Relaxed surfaces of Ba2Pd3PtTl2In2 (Pm)

Miller indices refer to the conventional cell with roughly a = 4.9 Å, b = 4.8 Å, c = 10.8 Å, beta = 96.0°. A slab's termination, or an adsorbate's site, needn't be the most stable one. Unless it was free, the lattice is the bulk crystal's, which may come from another functional.

A (100) slab with O added as an adsorbate (8 Ba, 8 In, 1 O, 12 Pd, 4 Pt and 8 Tl atoms), relaxed in RPBE with the first 20 atoms held:
41
Lattice="9.6502 0 0 0 11.1298 0 0 0 24.0079" pbc="T T F"
In 2.413 1.258 6.629
In 7.238 1.258 6.629
Tl 0 8.237 6.741
Tl 4.825 8.237 6.741
Pd 2.413 9.7 7.093
Pd 7.238 9.7 7.093
Pd 0 2.478 7.371
Pd 4.825 2.478 7.371
Ba 2.413 5.187 7.353
Ba 7.238 5.187 7.353
Pt 2.413 2.567 9.091
Pt 7.238 2.567 9.091
Ba 0 11.104 9.385
Ba 4.825 11.104 9.385
Tl 2.413 8.207 9.485
Tl 7.238 8.207 9.485
Pd 0 6.575 9.62
Pd 4.825 6.575 9.62
In 0 3.807 9.809
In 4.825 3.807 9.809
In 2.413 1.688 11.715
Pd 2.413 10.066 11.71
In 7.238 1.613 11.777
Pd 7.238 10.005 11.84
Tl 0.008 8.534 12.003
Tl 4.817 8.534 12.003
Ba 7.238 5.529 12.095
Ba 2.413 5.61 12.155
Pd 4.833 2.844 12.433
Pd 9.642 2.844 12.433
Pt 7.238 3.114 14.085
Pt 2.413 3.161 14.058
Pd 4.843 6.986 14.347
Pd 9.633 6.986 14.347
Ba 0.336 0.253 14.592
Ba 4.489 0.253 14.592
In 4.847 4.294 14.833
In 9.628 4.294 14.833
Tl 7.238 8.342 14.783
Tl 2.413 8.1 15.292
O 2.413 10.511 15.276

A (100) slab with O added as an adsorbate (8 Ba, 8 In, 1 O, 12 Pd, 4 Pt and 8 Tl atoms), relaxed in RPBE with the first 20 atoms held:
41
Lattice="9.6502 0 0 0 11.1298 0 0 0 24.0079" pbc="T T F"
In 0 4.144 6.594
In 4.825 4.144 6.594
Tl 2.413 8.36 6.757
Tl 7.238 8.36 6.757
Pd 0 6.849 7.084
Pd 4.825 6.849 7.084
Ba 0 0.334 7.256
Ba 4.825 0.334 7.256
Pt 2.413 2.963 7.399
Pt 7.238 2.963 7.399
Pd 0 2.851 9.097
Pd 4.825 2.851 9.097
Ba 2.413 5.469 9.356
Ba 7.238 5.469 9.356
Tl 0 8.359 9.461
Tl 4.825 8.359 9.461
Pd 2.413 9.984 9.603
Pd 7.238 9.984 9.603
In 2.413 1.618 9.809
In 7.238 1.618 9.809
In 0 3.722 11.718
Pd 0 6.48 11.674
In 4.825 3.815 11.777
Pd 4.825 6.559 11.812
Tl 2.396 8.034 11.963
Tl 7.254 8.034 11.963
Ba 4.825 11.064 12.049
Ba 0 10.974 12.101
Pt 2.423 2.575 12.453
Pt 7.227 2.575 12.453
Pd 0 2.266 14.09
Pd 4.825 2.377 14.134
Pd 2.438 9.571 14.318
Pd 7.213 9.571 14.318
Ba 2.098 5.256 14.513
Ba 7.552 5.256 14.513
Tl 4.825 8.194 14.691
In 2.448 1.115 14.806
In 7.202 1.115 14.806
O 0 6.077 15.217
Tl 0 8.486 15.251

A (100) slab with CO added as an adsorbate (8 Ba, 1 C, 8 In, 1 O, 12 Pd, 4 Pt and 8 Tl atoms), relaxed in RPBE with the first 20 atoms held:
42
Lattice="9.6502 0 0 0 11.1298 0 0 0 24.0079" pbc="T T F"
In 2.413 1.258 6.629
In 7.238 1.258 6.629
Tl 0 8.237 6.741
Tl 4.825 8.237 6.741
Pd 2.413 9.7 7.093
Pd 7.238 9.7 7.093
Pd 0 2.478 7.371
Pd 4.825 2.478 7.371
Ba 2.413 5.187 7.353
Ba 7.238 5.187 7.353
Pt 2.413 2.567 9.091
Pt 7.238 2.567 9.091
Ba 0 11.104 9.385
Ba 4.825 11.104 9.385
Tl 2.413 8.207 9.485
Tl 7.238 8.207 9.485
Pd 0 6.575 9.62
Pd 4.825 6.575 9.62
In 0 3.807 9.809
In 4.825 3.807 9.809
In 2.435 1.724 11.717
In 7.256 1.713 11.766
Pd 2.415 10.097 11.923
Pd 7.24 10.07 11.937
Tl 0.023 8.504 11.966
Tl 4.807 8.504 11.971
Ba 2.42 5.542 12.108
Ba 7.239 5.537 12.105
Pd 4.909 2.938 12.482
Pd 9.613 2.934 12.476
Pt 2.413 3.044 14.121
Ba 0.063 0.361 14.269
Ba 4.766 0.361 14.27
Pt 7.209 2.754 14.449
Pd 4.832 7.005 14.368
Pd 9.632 7.008 14.357
Tl 7.233 8.493 14.667
Tl 2.409 8.417 14.77
In 0.095 4.343 14.859
In 4.737 4.335 14.867
C 7.289 2.331 16.272
O 7.311 2.037 17.408

A (100) slab (8 Ba, 8 In, 12 Pd, 4 Pt and 8 Tl atoms), relaxed in RPBE with the first 20 atoms held:
40
Lattice="9.6502 0 0 0 11.1298 0 0 0 24.0079" pbc="T T F"
In 2.413 1.258 6.629
In 7.238 1.258 6.629
Tl 0 8.237 6.741
Tl 4.825 8.237 6.741
Pd 2.413 9.7 7.093
Pd 7.238 9.7 7.093
Pd 0 2.478 7.371
Pd 4.825 2.478 7.371
Ba 2.413 5.187 7.353
Ba 7.238 5.187 7.353
Pt 2.413 2.567 9.091
Pt 7.238 2.567 9.091
Ba 0 11.104 9.385
Ba 4.825 11.104 9.385
Tl 2.413 8.207 9.485
Tl 7.238 8.207 9.485
Pd 0 6.575 9.62
Pd 4.825 6.575 9.62
In 0 3.807 9.809
In 4.825 3.807 9.809
In 2.412 1.679 11.729
In 7.238 1.672 11.729
Tl 0 8.488 11.989
Tl 4.825 8.488 11.989
Pd 2.413 10.058 11.974
Pd 7.238 10.054 11.977
Ba 2.413 5.526 12.138
Ba 7.238 5.523 12.139
Pd 4.828 2.899 12.435
Pd 9.647 2.899 12.435
Pt 2.413 3.032 14.135
Pt 7.238 3.034 14.135
Ba 0.007 0.397 14.277
Ba 4.818 0.397 14.277
Pd 0.001 6.93 14.355
Pd 4.824 6.93 14.354
Tl 2.413 8.416 14.711
Tl 7.238 8.411 14.716
In 0 4.239 14.923
In 4.825 4.239 14.923
